Relaxed structures: amorphous SiO2/HfO2 with an oxide layer of 50% Nd and 50% Sm

Each slab has the added oxide between SiO2 below and HfO2 above. Learned potentials melted, quenched and relaxed it. DFT then relaxed only its middle, for up to 12 steps.

A slab (Hf24Nd4O108Si24Sm4), relaxed in r2SCAN:
164
Lattice="10.5 0 0 0 10.5 0 0 0 30" pbc="T T F"
O 4.485 0.013 5.052
O 4.401 7.62 5.115
O 4.502 2.638 5.598
O 2.312 8.982 5.692
Si 3.951 9.093 5.651
O 3.802 5.15 5.794
Si 5.057 1.201 6.049
O 6.688 1.162 6.214
O 2.048 3.235 6.426
Si 3.596 3.694 6.442
Si 4.222 6.594 6.395
O 0.42 6.954 6.829
Si 1.615 8.083 6.901
O 8.996 0.065 7.101
O 10.227 4.294 7.052
O 5.656 6.439 7.138
O 4.698 9.013 7.115
O 8.428 6.353 7.327
O 2.917 7.122 7.31
Si 7.608 0.792 7.53
Si 0.862 3.185 7.527
O 4.47 0.941 7.566
Si 9.959 5.845 7.568
O 0.477 1.61 7.709
O 0.916 9.347 7.702
Si 10.395 0.1 7.963
O 4.059 3.789 7.99
Si 6.963 6.134 8.03
O 6.933 4.547 8.32
Si 5.059 10.08 8.262
O 8.03 2.126 8.401
O 6.671 10.283 8.429
O 1.39 3.783 8.953
Si 7.131 3.206 9.238
O 10.345 5.812 9.192
O 6.908 7.191 9.23
O 5.731 2.42 9.419
Si 4.35 3.23 9.444
O 10.048 0.038 9.554
O 4.294 9.733 9.618
Si 0.976 4.946 10.005
O 3.179 2.387 10.166
O 4.661 4.569 10.298
O 2.296 5.831 10.322
O 4.433 7.191 10.463
O 8.89 8.381 10.462
O 7.623 3.551 10.743
Si 7.408 7.737 10.666
Si 4.693 8.736 10.807
Si 9.949 9.537 10.813
Si 3.806 5.78 10.873
O 6.263 8.864 11.165
O 0.964 9.034 11.205
O 0.612 4.393 11.489
Si 3.238 1.946 11.718
O 7.409 6.595 11.739
O 2.179 0.74 12.007
O 3.612 9.031 12.012
O 4.695 1.46 12.105
O 9.357 10.215 12.164
Si 2.055 9.651 12.256
Si 7.636 3.428 12.374
O 10.407 2.076 12.485
O 3.961 5.598 12.495
O 7.854 1.839 12.745
O 2.825 3.217 12.743
Si 10.491 3.667 12.804
O 8.981 4.264 12.816
Si 9.258 1.067 13.032
O 6.625 4.131 13.401
Si 3.455 4.467 13.648
Sm 7.845 6.378 13.834
O 1.769 9.171 13.759
Nd 4.012 7.62 14.04
Sm 4.611 1.368 14.279
O 0.437 3.681 14.385
O 10.08 6.319 14.387
O 9.473 0.677 14.604
O 2.694 5.562 14.555
O 4.443 3.702 14.682
O 5.793 6.625 14.962
O 4.707 9.721 15.129
O 2.637 1.098 15.331
O 6.477 1.877 15.283
Nd 0.007 8.334 15.292
O 8.196 8.372 15.284
Hf 6.369 3.86 15.599
O 8.092 4.999 15.741
Sm 0.635 1.762 15.926
Hf 10.168 4.997 15.887
O 2.767 7.864 15.928
Nd 7.596 0.014 16.111
Hf 2.982 9.832 16.227
Sm 3.245 5.803 16.836
O 0.951 9.939 16.772
O 1.55 4.346 16.904
O 5.332 4.93 17.045
O 10.445 6.603 17.037
Nd 6.834 7.076 17.03
O 9.783 3.427 17.389
O 7.071 3.043 17.459
O 9.197 0.773 17.779
O 6.963 9.264 17.863
O 4.288 2.551 17.963
O 1.499 1.681 18.073
O 3.441 10.078 18.134
O 9.562 8.681 18.458
O 2.326 6.95 18.585
O 4.981 7.53 18.587
Hf 0.925 3.639 18.676
Hf 8.412 2.447 18.81
Hf 5.663 3.779 18.791
Hf 0.379 10.452 18.785
O 7.028 5.733 18.891
Hf 0.326 7.171 18.967
Hf 3.384 1.377 19.246
Hf 3.475 8.46 19.48
Hf 7.925 9.622 19.587
O 7.209 0.994 19.682
O 0.437 5.285 19.82
O 10.151 2.52 19.916
O 1.352 8.769 19.865
O 2.307 3.177 20.121
O 4.618 4.987 20.086
O 7.183 3.369 20.165
Hf 5.938 6.578 20.244
O 1.717 0.638 20.398
O 9.683 10.216 20.414
O 4.748 2.316 20.524
O 4.106 10.249 20.576
O 7.275 8.131 20.751
O 9.946 7.318 20.998
O 4.155 7.543 21.181
Hf 0.892 2.115 21.539
Hf 6.48 1.919 21.61
Hf 3.723 3.868 21.622
Hf 0.416 9.135 21.828
Hf 0.556 5.676 21.901
O 6.888 5.914 21.925
O 7.128 0.046 22.01
O 2.584 5.417 22.155
Hf 3.487 0.326 22.39
O 0.177 3.75 22.436
O 0.136 0.582 22.533
Hf 8.35 7.369 22.471
O 2.735 2.254 22.562
O 8.157 2.457 22.728
O 5.369 3.878 22.664
O 2.202 9.381 22.694
O 1.115 7.292 22.941
Hf 3.207 7.45 22.945
O 9.292 9.048 23.089
O 5.204 1.068 23.214
O 9.413 5.791 23.177
Hf 8.925 0.707 23.648
O 4.324 9.182 23.645
Hf 6.243 9.633 23.627
Hf 6.011 5.591 23.687
O 6.809 7.661 23.797
Hf 9.049 3.833 23.862
O 4.257 6.322 24.189
O 7.395 4.592 24.661
O 7.483 0.014 24.818
O 9.648 2.178 24.767

A slab (Hf24Nd4O108Si24Sm4), relaxed in r2SCAN:
164
Lattice="10.5 0 0 0 10.5 0 0 0 29" pbc="T T F"
O 0.985 2.749 5.031
O 1.237 5.369 5.158
O 4.037 5.784 5.229
O 2.121 0.061 5.405
O 10.129 0.573 5.406
O 2.299 7.861 5.383
O 9.185 4.072 5.614
Si 1.067 1.28 5.74
Si 0.334 4.105 5.728
O 6.572 4.59 5.717
Si 2.515 6.272 5.706
O 8.583 8.67 5.71
O 7.373 2.01 5.793
O 6.233 7.219 5.777
Si 5.492 5.781 6.043
Si 7.741 3.559 6.245
O 6.373 9.893 6.25
Si 1.964 9.177 6.28
Si 9.562 9.841 6.318
Si 7.108 8.425 6.409
Si 7.122 0.737 6.808
O 0.416 9.106 6.83
O 8.574 0.166 7.335
O 1.441 1.63 7.309
O 0.587 4.054 7.329
O 2.531 6.176 7.323
O 5.068 5.57 7.603
O 2.905 9.26 7.606
O 7.752 3.458 7.9
O 3.155 3.699 7.873
Si 1.657 3.068 8.045
O 7.347 8.009 7.969
O 6.284 1.317 8.065
Si 3.575 5.255 8.158
Si 6.824 2.579 8.928
Si 2.649 9.876 9.143
O 3.516 0.687 9.423
Si 7.674 7.879 9.534
O 5.678 3.394 9.632
O 1.515 2.962 9.661
O 3.536 5.578 9.705
O 1.151 10.069 9.849
O 7.554 6.285 10.006
O 3.291 8.601 10.008
O 7.716 1.791 10.079
O 9.083 8.426 10.051
O 9.623 4.533 10.27
O 6.463 8.631 10.294
Nd 3.939 2.464 10.668
Sm 0.319 1.519 10.906
Si 8.405 5.424 11.032
Si 3.195 5.727 11.245
O 1.557 5.955 11.26
Si 0.226 5.021 11.406
Si 3.715 8.636 11.54
Nd 0.134 8.381 11.628
Si 7.504 1.428 11.653
O 9.65 6.222 11.889
O 3.915 7.043 11.921
Si 6.476 9.009 11.877
O 7.41 10.344 12.025
O 2.343 1.379 12.131
O 3.828 4.54 12.072
O 4.924 9.525 12.075
O 8.934 1.916 12.208
O 7.655 4.634 12.219
O 6.164 2.195 12.259
O 0.373 3.803 12.42
O 2.433 9.139 12.399
O 6.769 7.732 12.784
O 0.332 10.445 12.805
Si 1.965 0.112 13.014
Sm 5.607 5.774 13.26
Hf 9.121 3.556 13.576
Si 5.883 2.388 13.937
O 0.044 8.06 14.133
O 4.943 1.171 14.274
O 7.487 2.472 14.443
O 5.295 3.814 14.432
O 2.171 -0.001 14.605
O 9.186 5.015 14.758
O 10.19 2.268 14.877
O 4.379 6.39 15.054
Hf 0.225 9.734 15.092
O 8.905 10.336 15.622
O 1.528 4.122 15.789
Nd 0.038 6.405 15.887
Sm 4.142 0.118 16.021
O 5.622 8.642 16.021
Si 0.657 2.817 16.142
Hf 8.38 1.761 16.175
Si 4.532 7.467 16.263
O 6.574 0.907 16.557
Nd 3.784 4.3 16.56
O 3.189 8.315 16.591
O 0.565 8.767 16.742
O 1.433 1.529 16.776
O 4.233 2.138 17.09
Sm 7.473 9.293 17.127
O 9.896 3.057 17.156
O 8.746 6.971 17.237
O 7.486 3.122 17.482
O 4.915 6.496 17.519
O 1.618 6.412 17.788
O 8.765 0.887 18.129
Hf 5.922 2.063 18.227
O 3.078 10.336 18.212
Hf 1.926 8.491 18.264
O 1.912 3.553 18.61
O 5.302 4.016 18.561
O 5.867 10.388 18.736
Hf 1.889 1.535 18.793
Hf 8.908 3.083 18.98
O 8.52 8.865 19.093
O 0.818 10.083 19.14
O 9.738 4.88 19.214
Hf 8.877 6.811 19.165
Hf 1.467 5.323 19.43
Hf 5.234 5.761 19.354
O 3.372 5.617 19.749
Hf 9.48 10.444 19.65
O 6.966 6.827 19.849
O 3.483 8.299 19.787
Hf 4.345 10.132 19.835
O 3.636 1.618 19.909
O 10.469 1.982 19.86
O 7.206 2.306 19.922
O 0.254 7.298 19.864
O 1.779 0.703 21.544
O 5.288 0.707 21.542
O 8.789 0.706 21.537
O 1.777 5.955 21.546
O 5.286 5.96 21.542
O 8.784 5.959 21.548
O 1.782 3.227 21.744
O 5.285 3.231 21.734
O 8.783 3.234 21.735
O 1.792 8.48 21.741
O 5.291 8.483 21.732
O 8.794 8.481 21.74
Hf 0.031 2.113 22.027
Hf 3.534 2.116 22.029
Hf 7.036 2.115 22.023
Hf 0.041 7.364 22.034
Hf 3.541 7.367 22.027
Hf 7.04 7.366 22.028
Hf 1.783 4.699 23.129
Hf 5.286 4.7 23.123
Hf 8.783 4.699 23.129
Hf 1.792 9.949 23.129
Hf 5.293 9.949 23.124
Hf 8.794 9.952 23.125
O 0.035 0.738 23.498
O 3.537 0.74 23.497
O 7.045 0.74 23.493
O 0.035 5.988 23.506
O 3.533 5.99 23.495
O 7.032 5.992 23.501
O 0.029 3.547 23.556
O 7.032 3.55 23.552
O 3.537 3.551 23.554
O 0.045 8.796 23.561
O 3.547 8.799 23.556
O 7.04 8.799 23.554

A slab (Hf24Nd4O108Si24Sm4), relaxed in r2SCAN:
164
Lattice="10.5 0 0 0 10.5 0 0 0 29" pbc="T T F"
O 5.09 1.649 5.022
O 2.459 2.173 5.038
O 3.092 10.142 5.005
O 7.808 2.2 5.287
O 2.63 7.328 5.312
Si 3.602 1.123 5.508
O 6.095 4.151 5.549
O 10.441 2.784 5.602
Si 6.279 2.517 5.739
O 2.141 4.635 5.696
O 9.418 0.23 5.766
O 0.182 6.115 5.758
Si 1.507 3.139 5.934
Si 3.26 8.761 5.855
Si 9.194 1.832 6.064
Si 1.749 6.162 6.088
O 4.846 8.746 6.079
O 8.343 5.433 6.194
O 9.32 8.074 6.322
Si 6.777 5.261 6.539
O 6.265 6.781 6.494
O 7.219 9.412 6.617
Si 9.443 6.507 6.694
Si 8.832 9.543 6.718
Si 6.088 8.315 6.985
O 3.617 1.126 7.138
O 6.202 2.205 7.338
O 2.619 8.9 7.333
O 1.699 2.822 7.529
O 8.988 1.961 7.688
O 1.749 6.509 7.695
O 6.53 4.688 8.039
Si 3.077 2.262 8.165
O 9.324 9.931 8.217
O 4.138 3.494 8.266
O 9.465 6.393 8.325
Si 5.746 3.326 8.416
Si 2.61 7.685 8.407
O 5.972 8.357 8.617
O 3.969 6.852 8.721
Si 9.219 0.902 8.894
O 2.778 1.557 9.569
Si 5.065 7.597 9.675
O 0.056 1.232 9.765
O 1.99 8.164 9.812
Si 9.361 6.65 9.895
O 8.007 1.038 9.956
O 5.912 2.916 9.975
O 8.955 8.169 10.293
O 8.169 5.687 10.454
O 4.392 8.766 10.552
O 0.202 6.222 10.721
O 5.695 6.555 10.735
O 10.46 3.644 10.871
Si 2.831 1.087 11.111
Si 0.152 2.071 11.146
Si 2.874 8.632 11.111
O 4.386 1.17 11.501
Si 5.407 2.461 11.469
Si 7.087 6.172 11.542
O 2.344 10.097 11.476
Si 7.998 1.012 11.586
Si 0.432 4.946 11.702
O 1.617 1.926 11.873
Si 8.71 8.601 11.871
O 7.865 9.975 12.024
O 9.435 1.605 12.123
O 6.785 1.903 12.172
O 4.551 3.523 12.271
O 1.932 4.886 12.277
O 7.668 7.437 12.397
O 2.889 7.622 12.358
O 6.613 5.113 12.605
O 10.092 8.629 12.624
Sm 4.158 5.527 12.93
O 10.116 5.169 13.13
Sm 0.974 7.216 13.544
Nd 1.119 3.728 14.502
Nd 7.582 4.924 14.684
O 2.447 5.622 14.876
O 5.257 5.356 14.954
O 0.246 8.096 15.384
O 0.251 1.904 15.575
O 7.401 2.913 15.773
O 9.771 4.38 15.82
O 2.696 10.189 15.975
O 3.453 3.334 16.204
Sm 0.51 10.16 16.337
Sm 5.42 1.947 16.364
Hf 3.872 5.394 16.36
O 7.657 6.461 16.356
O 5.767 10.252 16.448
Hf 9.158 2.511 16.677
O 8.704 0.441 16.788
Nd 9.879 6.666 16.855
O 3.398 7.35 16.978
Hf 4 9.475 17.153
O 5.605 5.213 17.954
Hf 7.356 10.124 17.996
O 4.03 1.031 18.145
O 0.651 1.133 18.15
Nd 2.313 2.744 18.174
O 0.764 5.377 18.172
Hf 7.008 6.647 18.237
O 0.662 8.326 18.17
O 5.866 8.415 18.185
O 6.619 1.527 18.306
O 3.146 5.061 18.333
O 8.483 8.303 18.333
O 9.34 3.076 18.645
Hf 2.237 6.945 18.728
O 8.627 5.794 19.029
O 3.24 8.937 19.001
O 8.73 10.45 19.61
Hf 10.174 4.845 19.73
Hf 10.11 1.42 19.785
Hf 5.222 1.623 19.791
Hf 4.683 4.872 19.804
Hf 10.014 8.693 19.78
O 3.746 3.056 19.857
Hf 4.854 8.335 19.97
O 3.59 6.672 20.185
O 6.139 6.674 20.249
O 0.802 3.155 20.291
O 0.652 6.792 20.296
O 5.856 10.174 20.27
O 6.153 3.349 20.351
O 0.702 10.199 20.36
O 4.87 1.469 21.967
O 10.12 1.475 21.955
O 4.865 4.964 21.969
O 10.116 4.97 21.956
O 4.867 8.46 21.969
O 10.118 8.472 21.957
O 2.149 1.469 22.151
O 7.398 1.467 22.161
O 2.145 4.973 22.153
O 7.392 4.965 22.169
O 2.147 8.472 22.153
O 7.396 8.467 22.164
Hf 1.032 3.22 22.434
Hf 1.031 6.721 22.437
Hf 1.032 10.221 22.437
Hf 6.281 3.215 22.456
Hf 6.281 6.716 22.455
Hf 6.284 10.217 22.451
Hf 3.616 1.468 23.548
Hf 8.873 1.468 23.546
Hf 3.614 4.969 23.549
Hf 8.873 4.966 23.548
Hf 3.614 8.468 23.549
Hf 8.871 8.468 23.547
O 4.911 3.215 23.928
O 10.168 3.221 23.913
O 4.912 6.713 23.928
O 10.167 6.719 23.914
O 4.91 10.217 23.918
O 10.166 10.223 23.912
O 2.469 3.22 23.964
O 7.726 3.215 23.981
O 2.469 6.722 23.969
O 7.727 6.719 23.977
O 2.468 10.219 23.972
O 7.725 10.219 23.977

A slab (Hf24Nd4O108Si24Sm4), relaxed in r2SCAN:
164
Lattice="10.5 0 0 0 10.5 0 0 0 29" pbc="T T F"
O 4.387 8.602 5.079
O 2.157 7.042 5.218
O 7.006 9.18 5.244
O 1.742 9.541 5.297
O 4.971 0.527 5.489
O 9.665 8.575 5.506
Si 2.89 8.423 5.654
Si 5.517 9.542 5.795
O 5.868 2.868 5.933
O 10.315 5.756 5.898
O 10.125 0.453 6.026
O 2.182 4.626 5.958
O 7.888 6.806 6.002
O 8.047 4.34 6.103
Si 8.16 8.385 6.077
Si 0.329 9.527 6.116
O 3.144 2.26 6.241
Si 1.388 6 6.196
Si 4.702 1.822 6.4
O 0.4 2.81 6.417
Si 8.85 5.644 6.567
Si 1.938 3.24 6.721
Si 7.188 3.207 6.825
Si 9.874 1.693 6.998
O 8.286 2.009 6.98
O 3.113 8.473 7.271
O 5.635 9.435 7.409
O 1.496 6.551 7.727
O 8.072 8.752 7.671
O 0.643 9.047 7.654
O 4.987 1.571 7.992
O 8.966 5.626 8.19
Si 1.843 8.073 8.195
O 1.97 3.516 8.306
O 6.578 3.609 8.294
O 10.328 1.296 8.483
Si 6.776 9.222 8.535
Si 5.541 2.634 9.13
O 6.282 7.916 9.403
Si 8.764 5.307 9.712
O 2.161 8.127 9.721
O 6.985 10.343 9.701
Si 2.448 3.064 9.798
O 8.952 3.715 9.828
O 4.108 2.986 9.887
Si 0.156 1.057 10.029
O 7.264 5.59 10.143
O 4.634 5.923 10.098
O 1.631 1.738 10.227
Si 6.035 6.619 10.326
O 6.578 2.379 10.401
O 9.853 6.126 10.597
O 0.3 10.067 10.593
Si 8.169 2.733 10.843
O 9.353 1.578 10.912
O 1.977 4.149 10.921
Sm 2.697 6.446 10.932
Si 6.779 10.079 11.345
O 5.154 9.779 11.538
O 7.793 8.802 11.633
O 6.224 6.851 11.964
Si 0.842 9.552 12.041
Si 10.217 6.579 12.11
O 0.623 7.915 12.053
O 2.433 9.927 12.106
O 8.029 3.34 12.317
O 3.705 7.701 12.424
O 7.211 0.643 12.46
Si 3.885 9.309 12.473
Si 1.766 4.151 12.671
O 0.778 5.512 12.705
Si 7.453 7.646 12.71
Nd 5.629 3.38 12.899
O 8.827 6.726 12.955
O 3.275 4.638 13.058
O 0.976 2.891 13.185
O 0.017 10.164 13.276
Nd 9.386 1.773 13.541
O 4.274 9.642 14.011
O 6.838 8.125 14.091
O 6.316 5.089 14.186
Sm 4.819 6.663 14.159
O 5.84 2.068 14.47
Sm 6.412 0.015 14.779
Sm 8.308 5.127 15.274
O 8.98 3.025 15.378
O 8.539 0.479 15.559
O 1.874 8.091 15.62
O 1.912 0.404 15.674
Nd 10.493 9.572 15.696
Hf 3.341 9.567 15.887
O 1.465 4.756 15.959
O 4.701 7.711 16.034
O 9.661 6.809 16.074
O 4.918 0.383 16.481
Hf 1.226 6.448 16.73
Nd 1.617 2.528 16.872
Hf 8.709 1.906 17.165
O 7.504 5.484 17.301
O 3.721 3.521 17.457
O 10.498 0.774 17.6
O 6.851 2.767 17.662
O 10.048 3.331 17.701
O 10.075 8.643 17.737
O 3.383 8.94 17.799
Hf 4.955 1.937 17.867
O 6.816 8.193 17.904
O 2.963 6.244 18.041
Hf 4.775 7.404 18.014
Hf 8.687 7.078 18.05
O 2.963 1.253 18.401
O 0.139 6.15 18.422
O 8.193 0.439 18.628
Hf 6.928 4.447 19.093
Hf 3.49 4.591 19.141
O 5.282 5.742 19.051
Hf 10.15 9.96 19.153
O 5.316 0.538 19.26
Hf 10.162 4.463 19.339
Hf 6.824 9.671 19.311
Hf 3.347 10.107 19.375
O 1.613 3.753 19.613
O 8.442 5.792 19.581
O 5.084 3.293 19.693
O 1.499 9.292 19.73
O 8.508 3.268 19.809
O 4.962 8.566 19.767
O 8.608 8.615 19.792
O 3.3 4.589 21.417
O 6.802 4.585 21.416
O 10.3 4.588 21.416
O 3.307 9.834 21.412
O 6.802 9.838 21.415
O 10.308 9.839 21.412
O 3.303 2.061 21.603
O 6.799 2.06 21.608
O 10.301 2.063 21.61
O 3.301 7.309 21.613
O 6.805 7.307 21.605
O 10.297 7.312 21.611
Hf 1.552 3.178 21.896
Hf 5.05 3.18 21.898
Hf 8.549 3.178 21.898
Hf 1.55 8.425 21.895
Hf 5.054 8.426 21.897
Hf 8.551 8.428 21.895
Hf 3.304 0.59 22.994
Hf 6.8 0.592 22.998
Hf 10.303 0.59 22.996
Hf 3.298 5.84 23.003
Hf 6.801 5.842 23
Hf 10.296 5.84 23.001
O 1.555 1.736 23.419
O 5.049 1.741 23.426
O 8.549 1.741 23.425
O 1.549 4.544 23.372
O 5.048 4.548 23.373
O 8.549 4.548 23.371
O 1.545 6.987 23.425
O 5.054 6.989 23.424
O 8.547 6.992 23.431
O 1.555 9.794 23.367
O 5.055 9.797 23.369
O 8.555 9.801 23.364

A slab (Hf24Nd4O108Si24Sm4), relaxed in r2SCAN:
164
Lattice="10.5 0 0 0 10.5 0 0 0 29" pbc="T T F"
O 2.104 0.169 5.122
O 1.002 2.716 5.059
O 2.278 7.878 5.081
O 9.487 4.816 5.177
O 1.642 5.239 5.188
O 3.65 2.209 5.325
O 10.461 9.365 5.384
Si 0.465 4.179 5.602
Si 2.14 1.703 5.674
Si 1.547 9.244 5.663
O 7.857 9.764 5.73
O 6.905 5.936 5.825
O 4.192 6.049 5.767
Si 2.596 6.413 5.786
O 9.032 7.354 5.767
O 5.622 3.816 5.924
Si 8.516 5.862 6.038
O 6.033 1.217 6.096
Si 9.152 8.893 6.196
Si 4.952 2.414 6.272
Si 5.515 5.344 6.439
Si 6.982 0.121 6.798
O 0.287 3.91 7.192
O 2.01 1.713 7.31
O 2.138 6.531 7.341
O 1.738 9.137 7.267
O 8.753 5.523 7.602
O 6.092 9.52 7.628
O 8.085 0.843 7.782
O 4.447 2.524 7.823
O 9.304 9.105 7.831
O 5.449 5.414 8.075
O 3.814 0.083 8.19
Si 2.284 7.912 8.164
Si 9.769 4.477 8.292
Si 3.244 1.565 8.352
O 3.886 8.082 8.412
Si 4.805 9.402 8.599
Si 8.869 10.323 8.835
O 1.217 7.72 9.308
O 10.105 0.574 9.614
Si 5.056 5.34 9.699
O 2.634 1.945 9.771
O 10.004 4.205 9.771
O 4.752 3.783 9.991
O 7.977 9.668 10.007
O 5.262 9.398 10.143
O 3.726 6.097 10.308
O 6.358 5.708 10.594
O 5.54 1.417 10.675
Si 0.739 8.018 10.796
O 9.656 7.885 10.97
O 1.156 9.525 11.137
Si 0.145 0.291 11.151
Si 2.677 1.513 11.333
Si 5.076 2.859 11.254
Si 5.032 10.496 11.316
Si 8.514 9.007 11.421
O 3.4 0.093 11.456
O 1.435 6.834 11.633
O 1.075 1.513 11.745
Si 3.043 6.266 11.843
Nd 0.115 4.78 12.047
Si 6.885 5.077 12.044
O 3.675 2.547 12.09
O 8.458 4.93 12.091
O 9.396 10.31 12.066
O 6.209 3.533 12.156
O 7.532 8.332 12.387
O 2.603 4.875 12.509
O 3.791 7.368 12.673
O 5.655 10.286 12.745
O 6.293 5.8 13.326
Sm 5.7 8.023 13.564
O 0.221 4.003 14.097
Sm 2.686 3.99 14.71
O 8.932 2.119 14.78
Sm 5.868 0.803 14.852
O 3.632 1.762 14.981
O 7.577 9.649 15.16
Si 10.108 3.088 15.3
O 4.382 9.646 15.394
Sm 9.696 0.123 15.524
Nd 6.701 4.843 15.54
O 1.894 5.964 15.513
O 6.002 7.138 15.638
O 4.437 4.836 15.667
O 8.632 6.306 15.708
O 0.884 2.168 15.86
O 1.272 9.856 16.044
O 6.199 2.603 16.096
Hf 3.023 0.371 16.177
Hf 7.779 7.983 16.24
Nd 3.745 6.933 16.367
O 9.754 3.857 16.701
Nd 0.164 6.166 16.905
O 9.601 8.592 16.997
O 4.476 0.814 17.723
O 9.79 0.826 17.758
O 1.62 4.3 17.925
O 1.893 0.918 17.999
O 6.873 4.368 17.953
O 1.574 7.83 18.027
O 4.151 8.507 18.02
O 7.022 0.812 18.075
Hf 0.514 2.617 18.067
Hf 5.91 2.575 18.101
O 7.016 8.201 18.069
Hf 0.594 9.602 18.177
Hf 5.621 9.733 18.569
O 3.894 6.055 18.822
O 9.29 6.161 18.954
O 4.188 2.921 19.191
O 9.44 2.856 19.327
Hf 8.453 0.905 19.49
Hf 2.834 4.55 19.496
Hf 8.109 4.565 19.507
Hf 2.94 7.825 19.523
Hf 3.177 1.065 19.584
Hf 8.286 7.842 19.598
O 9.547 9.534 19.563
O 1.789 9.694 19.93
O 1.69 2.619 19.972
O 6.984 2.631 19.954
O 1.761 6.194 20.129
O 7.044 6.232 20.118
O 7.066 9.708 20.081
O 4.394 10.006 20.052
O 2.927 0.961 21.679
O 8.174 0.957 21.667
O 2.93 4.459 21.685
O 8.177 4.464 21.669
O 2.927 7.954 21.678
O 8.176 7.956 21.673
O 5.647 0.95 21.867
O 0.403 0.96 21.868
O 0.404 4.456 21.873
O 5.653 4.453 21.876
O 0.402 7.958 21.867
O 5.651 7.95 21.873
Hf 1.521 2.708 22.167
Hf 6.764 2.702 22.151
Hf 1.521 6.207 22.164
Hf 6.77 6.203 22.161
Hf 1.519 9.707 22.158
Hf 6.765 9.702 22.156
Hf 4.183 0.949 23.264
Hf 9.43 0.957 23.252
Hf 4.186 4.45 23.269
Hf 9.431 4.456 23.256
Hf 4.183 7.949 23.264
Hf 9.434 7.957 23.255
O 2.891 2.702 23.642
O 8.139 2.709 23.618
O 2.891 6.209 23.641
O 8.141 6.208 23.634
O 2.892 9.706 23.63
O 8.139 9.713 23.625
O 0.079 2.705 23.688
O 5.335 2.696 23.686
O 0.08 6.209 23.682
O 5.335 6.199 23.691
O 0.08 9.707 23.681
O 5.334 9.699 23.689

A slab (Hf24Nd4O108Si24Sm4), relaxed in r2SCAN:
164
Lattice="10.5 0 0 0 10.5 0 0 0 30" pbc="T T F"
O 3.56 4.599 5.483
O 1.228 3.155 5.686
O 6.222 5.467 5.737
O 5.62 2.829 5.809
O 1.014 5.761 5.836
O 0.452 0.403 6.08
Si 5.069 4.354 6.129
Si 2.032 4.522 6.134
O 6.392 0.08 6.194
O 8.871 6.285 6.15
O 6.923 8.059 6.258
O 0.21 8.219 6.34
Si 7.275 6.494 6.492
Si 0.953 1.858 6.647
Si 10.4 6.647 6.637
Si 6.131 1.59 6.761
Si 10.399 9.663 7.013
Si 7.186 9.444 7.073
O 8.786 9.761 7.183
O 2.431 1.623 7.256
O 7.603 1.926 7.32
O 10.278 2.245 7.701
O 4.848 4.446 7.736
O 2.263 4.556 7.746
O 5.017 1.381 7.914
O 8.531 4.134 8.076
O 7.056 6.276 8.083
Si 8.781 2.547 8.208
O 0.083 6.417 8.247
Si 3.51 1.493 8.448
O 0.661 9.747 8.458
O 6.623 9.384 8.608
Si 3.548 4.322 8.705
Si 7.683 5.137 9.014
O 3.064 0.186 9.257
O 3.448 2.837 9.353
O 8.619 2.163 9.767
Si 10.346 6.246 9.801
O 3.52 5.431 9.898
O 8.735 5.97 9.991
Si 0.76 9.158 9.996
O 6.687 4.491 10.099
Si 6.389 9.641 10.175
O 0.008 7.744 10.394
O 6.563 0.735 10.454
O 0.671 5.026 10.477
O 4.869 9.22 10.496
O 2.226 8.854 10.623
Si 3.452 9.946 10.649
O 0.027 10.313 10.822
Si 7.727 1.655 11.028
O 7.483 8.935 11.061
O 0.596 2.346 11.431
Si 4.141 5.681 11.403
O 5.393 6.649 11.427
Si 0.304 3.955 11.694
Si 6.275 4.173 11.674
O 4.67 4.144 11.816
O 3.431 0.432 11.891
Si 10.406 0.946 11.941
O 6.916 2.717 11.942
Sm 7.674 6.991 11.888
O 9.3 4.219 12.058
O 8.801 1.168 12.156
O 3.136 6 12.671
O 6.883 5.084 12.864
O 1.278 4.202 12.978
O 0.544 0.427 13.33
O 9.036 7.504 13.611
Nd 2.724 1.148 13.802
Si 2.119 5.34 13.8
Sm 8.344 3.537 13.98
O 1.276 6.532 14.472
Nd 0.521 8.687 14.469
O 2.868 9.51 14.578
O 6.283 3.427 14.734
O 2.888 4.509 14.97
Nd 5.164 5.327 14.954
Si 8.666 6.82 15.068
O 9.118 5.273 15.228
O 7.058 6.971 15.32
O 8.462 1.852 15.486
O 3.87 1.847 15.727
O 4.271 7.539 15.803
Si 3.309 8.823 15.988
O 9.634 7.695 16.064
O 1.152 0.868 16.292
Sm 6.081 2.064 16.389
O 0.52 3.399 16.614
O 1.792 8.583 16.654
Hf 9.827 1.755 16.802
Hf 2.388 2.572 16.836
Nd 0.527 5.822 16.934
Sm 6.194 8.314 16.932
O 4.17 9.774 17.03
O 7.021 10.409 17.047
O 5.033 4.355 17.05
O 9.777 10.46 17.95
Hf 1.19 9.897 18.117
O 8.708 2.129 18.421
O 2.715 3.667 18.431
O 2.367 1.204 18.479
O 9.467 5.935 18.453
O 2.479 6.353 18.454
O 5.649 6.75 18.456
O 5.736 1.628 18.641
Hf 4.184 5.232 18.627
Hf 7.822 0.052 18.835
Hf 4.25 0.169 18.999
O 0.456 8.395 19.222
O 8.001 8.569 19.192
O 2.789 9.32 19.446
O 5.749 9.492 19.497
Hf 9.39 7.148 19.894
O 0.526 3.728 20.044
Hf 2.204 7.47 20.105
Hf 2.087 2.538 20.191
O 4.59 4.054 20.151
Hf 6.053 7.612 20.203
Hf 6.021 2.741 20.325
Hf 9.327 2.767 20.271
O 7.647 3.792 20.362
O 7.66 1.114 20.638
O 0.584 1.245 20.618
O 4.144 6.728 20.589
O 4.035 1.305 20.663
O 7.598 6.503 20.733
O 0.628 6.419 20.767
O 2.351 2.405 22.329
O 5.853 2.409 22.326
O 9.345 2.412 22.33
O 2.367 7.655 22.322
O 5.86 7.658 22.322
O 9.352 7.66 22.329
O 2.359 5.128 22.522
O 5.859 5.13 22.524
O 9.359 5.133 22.532
O 2.356 10.38 22.518
O 5.859 10.383 22.517
O 9.357 10.382 22.52
Hf 0.606 0.995 22.811
Hf 4.107 0.997 22.807
Hf 7.607 1.001 22.809
Hf 0.611 6.243 22.812
Hf 4.111 6.246 22.808
Hf 7.607 6.249 22.814
Hf 2.357 3.659 23.914
Hf 5.856 3.659 23.914
Hf 9.354 3.66 23.919
Hf 2.361 8.908 23.907
Hf 5.86 8.911 23.907
Hf 9.358 8.912 23.912
O 0.601 2.363 24.285
O 4.106 2.366 24.281
O 7.6 2.367 24.287
O 0.611 4.805 24.344
O 4.105 4.809 24.34
O 7.606 4.81 24.344
O 0.616 7.614 24.279
O 4.114 7.616 24.28
O 7.604 7.618 24.286
O 0.609 10.055 24.337
O 4.108 10.058 24.332
O 7.61 10.061 24.334
